Relaxed surfaces of La4N39Ti26 (C2/m)

Miller indices refer to the conventional cell with roughly a = 5.2 Å, b = 39.2 Å, c = 8.1 Å, beta = 90.1°. A slab's termination, or an adsorbate's site, needn't be the most stable one. Unless it was free, the lattice is the bulk crystal's, which may come from another functional.

A (001) slab (8 La, 78 N and 52 Ti atoms), relaxed in r2SCAN:
138
Lattice="5.1983 0 0 -2.5991 19.5124 0 0 0 32.4582" pbc="T T F"
La 2.627 7.521 8.205
La 2.639 16.561 8.236
N 1.718 3.038 9.74
N 1.748 6.127 9.715
N -0.939 7.535 9.741
N 1.75 8.941 9.72
N 1.752 15.12 9.739
N 4.315 1.491 9.753
N 4.309 4.578 9.776
N -0.886 10.49 9.793
N 1.715 12.03 9.762
N -0.884 13.567 9.803
N -0.936 16.52 9.772
N 1.747 17.933 9.754
N -0.886 19.471 9.813
Ti 3.45 0.042 10.591
Ti 0.864 1.541 10.581
Ti 3.47 3.006 10.561
Ti 0.851 4.486 10.569
Ti 0.851 10.557 10.587
Ti 3.469 12.03 10.595
Ti 0.851 13.499 10.597
Ti 3.48 5.949 10.791
Ti 0.816 7.524 10.791
Ti 3.477 9.093 10.794
Ti -1.722 14.966 10.813
Ti 0.817 16.523 10.819
Ti -1.71 18.111 10.849
N 0.011 3.048 11.944
N 2.596 1.521 11.983
N 2.579 4.557 12
N -0.036 6.059 12.025
N -0.033 9.006 12.029
N 2.583 10.507 12.014
N 0.011 12.02 11.978
N 2.585 13.532 12.023
N -0.032 15.037 12.049
N 2.577 19.503 12.022
N 2.536 7.534 12.074
N 2.542 16.504 12.097
N -0.041 17.988 12.062
Ti 4.284 1.485 13.23
Ti 1.734 3.007 13.25
Ti 4.312 4.506 13.328
Ti -0.89 10.516 13.338
Ti 1.723 12.024 13.283
Ti -0.892 13.533 13.349
Ti 1.701 5.998 13.359
Ti -0.89 7.514 13.406
Ti 1.703 9.024 13.369
Ti 1.706 15.025 13.404
Ti -0.888 16.529 13.434
Ti 1.689 18.045 13.37
Ti 1.71 0.028 13.468
N 3.448 0.045 14.214
N 0.826 1.575 14.237
N 3.487 3.024 14.223
N 0.818 4.465 14.258
N 3.412 6.051 14.308
N 0.88 7.519 14.329
N 3.416 8.992 14.315
N 0.815 10.568 14.272
N 3.485 12.017 14.26
N 0.815 13.462 14.282
N -1.777 15.043 14.336
N -1.782 17.992 14.342
N 0.881 16.515 14.354
La -0.02 2.9 16.152
La -0.003 12.021 16.2
La 2.536 7.491 16.258
La 2.553 16.613 16.306
N 4.315 1.52 18.116
N 1.652 2.997 18.105
N 4.31 4.469 18.122
N -0.883 10.52 18.143
N 1.653 11.993 18.13
N -0.879 13.461 18.15
N 1.718 6.051 18.177
N -0.952 7.496 18.198
N 1.718 8.944 18.186
N 1.715 15.048 18.2
N -0.954 16.488 18.235
N 1.707 17.937 18.222
N -0.915 19.467 18.245
Ti 3.421 2.983 19.024
Ti 0.823 19.484 18.99
Ti 0.844 1.467 19.088
Ti 0.827 4.487 19.055
Ti 3.425 5.979 19.11
Ti 3.423 8.996 19.12
Ti 0.83 10.488 19.089
Ti 3.423 11.999 19.052
Ti 0.832 13.515 19.099
Ti -1.779 15.006 19.13
Ti 0.81 7.488 19.175
Ti 0.799 16.506 19.208
Ti -1.751 18.028 19.228
N 5.155 0.009 20.436
N 2.574 1.524 20.396
N -0.009 3.008 20.362
N 2.565 4.476 20.409
N -0.052 5.98 20.435
N -0.05 9.005 20.445
N 2.566 10.507 20.429
N -0.003 11.979 20.384
N 2.569 13.453 20.434
N 2.522 7.492 20.48
N -0.046 14.955 20.458
N 2.523 16.465 20.515
N -0.063 17.991 20.476
Ti 4.243 1.401 21.609
Ti 1.716 2.989 21.64
Ti 4.255 4.547 21.646
Ti -0.944 10.42 21.664
Ti 1.717 11.988 21.667
Ti -0.947 13.564 21.668
Ti 1.682 6.013 21.861
Ti -0.936 7.482 21.863
Ti 1.682 8.955 21.871
Ti 1.682 15.027 21.889
Ti -0.937 16.506 21.897
Ti 1.669 17.972 21.877
Ti -0.917 19.47 21.867
N 3.419 0.041 22.645
N 0.786 1.58 22.704
N 3.469 2.992 22.687
N 0.781 4.392 22.72
N 3.417 5.945 22.655
N 0.818 7.483 22.697
N 3.419 9.023 22.666
N 0.783 10.572 22.738
N 3.472 11.977 22.717
N 0.785 13.386 22.743
N -1.776 14.934 22.682
N 0.815 16.474 22.718
N -1.782 18.021 22.705
La -0.106 2.951 24.222
La -0.094 11.991 24.253

A (001) slab (8 La, 78 N and 52 Ti atoms), relaxed in r2SCAN with the first 56 atoms held:
138
Lattice="5.1983 0 0 -2.5991 19.5124 0 0 0 30.5278" pbc="T T F"
N 5.182 0 12.025
N 2.583 1.525 12.025
N -0.017 3.035 12.025
N 2.583 4.523 12.025
N -0.017 6.021 12.025
N 2.583 7.513 12.025
N -0.017 9.01 12.025
N 2.583 10.502 12.025
N -0.017 11.999 12.025
N 2.583 13.492 12.025
N -0.017 14.99 12.025
N 2.583 16.478 12.025
N -0.017 17.987 12.025
Ti 4.287 1.475 13.304
Ti 1.707 5.985 13.347
Ti -0.892 13.527 13.347
Ti 1.687 18.038 13.304
Ti 1.729 3 13.353
Ti 4.311 4.504 13.364
Ti -0.872 7.501 13.352
Ti 1.708 9.017 13.352
Ti -0.891 10.496 13.352
Ti 1.727 12.011 13.352
Ti 1.712 15.008 13.364
Ti -0.87 16.513 13.353
Ti 1.708 0 13.473
N 3.451 0 14.218
N 0.826 1.549 14.293
N 3.489 3.013 14.29
N 0.827 4.471 14.299
N 3.421 6.053 14.296
N 0.89 7.508 14.294
N 3.423 8.969 14.296
N 0.823 10.543 14.296
N 3.489 12.004 14.294
N 0.822 13.46 14.296
N -1.772 15.042 14.299
N 0.89 16.499 14.29
N -1.773 17.963 14.293
La -0.033 2.904 16.229
La 2.566 7.491 16.229
La -0.033 12.021 16.229
La 2.566 16.609 16.229
N 1.681 0 18.24
N 4.306 1.549 18.165
N 1.643 3.013 18.168
N 4.305 4.471 18.16
N 1.711 6.053 18.162
N -0.956 7.508 18.164
N 1.71 8.969 18.162
N -0.89 10.543 18.162
N 1.643 12.004 18.164
N -0.888 13.46 18.162
N 1.706 15.042 18.16
N -0.956 16.499 18.168
N 1.707 17.963 18.165
La 2.583 7.497 8.129
La -0.016 12.015 8.129
La 0.012 3.017 8.16
La 2.611 16.495 8.16
N 4.346 1.571 9.698
N 1.655 3.019 9.723
N 4.354 4.444 9.703
N 1.754 6.071 9.703
N -0.953 7.504 9.695
N 1.75 8.947 9.692
N -0.849 10.566 9.692
N 1.647 12.008 9.695
N -0.845 13.442 9.703
N 1.755 15.069 9.703
N -0.944 16.493 9.723
N 1.747 17.942 9.698
N 1.724 0 9.827
Ti 3.462 0 10.563
Ti 0.899 1.465 10.8
Ti 3.428 3.024 10.774
Ti 0.864 4.551 10.769
Ti 3.461 6.014 10.776
Ti 0.825 7.522 10.762
Ti 3.463 9.036 10.761
Ti 0.864 10.477 10.761
Ti 3.424 11.99 10.762
Ti 0.862 13.498 10.776
Ti -1.735 14.962 10.769
Ti 0.829 16.488 10.774
Ti -1.7 18.048 10.8
Ti 3.423 0 19.035
Ti 3.396 3.002 19.139
Ti 0.827 4.524 19.129
Ti 3.431 5.986 19.145
Ti 0.803 7.509 19.143
Ti 3.429 9.022 19.144
Ti 0.83 10.49 19.144
Ti 3.402 12.003 19.143
Ti 0.832 13.527 19.145
Ti -1.772 14.988 19.129
Ti 0.797 16.511 19.139
Ti 0.838 1.48 19.177
Ti -1.761 18.032 19.177
N 5.149 0 20.388
N 2.561 1.508 20.378
N -0.051 3.014 20.408
N 2.551 4.511 20.379
N -0.048 6.009 20.379
N 2.551 7.509 20.399
N -0.048 9.007 20.379
N 2.551 10.506 20.379
N -0.048 12.004 20.399
N 2.551 13.503 20.379
N -0.048 15.002 20.379
N 2.549 16.499 20.408
N -0.038 18.004 20.378
Ti 1.686 0 21.819
Ti 4.286 1.505 21.794
Ti 1.677 3.006 21.812
Ti 4.286 4.506 21.813
Ti 1.688 6.012 21.812
Ti -0.919 7.508 21.817
Ti 1.688 9.003 21.818
Ti -0.911 10.509 21.818
Ti 1.68 12.005 21.817
Ti -0.911 13.5 21.812
Ti 1.687 15.007 21.813
Ti -0.922 16.506 21.812
Ti 1.687 18.007 21.794
N 3.423 0 22.6
N 0.818 1.502 22.611
N 3.417 3.003 22.61
N 0.82 4.509 22.614
N 3.418 6.005 22.618
N 0.817 7.506 22.615
N 3.418 9.008 22.618
N 0.819 10.504 22.618
N 3.416 12.006 22.615
N 0.819 13.507 22.618
N -1.779 15.004 22.614
N 0.818 16.51 22.61
N -1.782 18.01 22.611
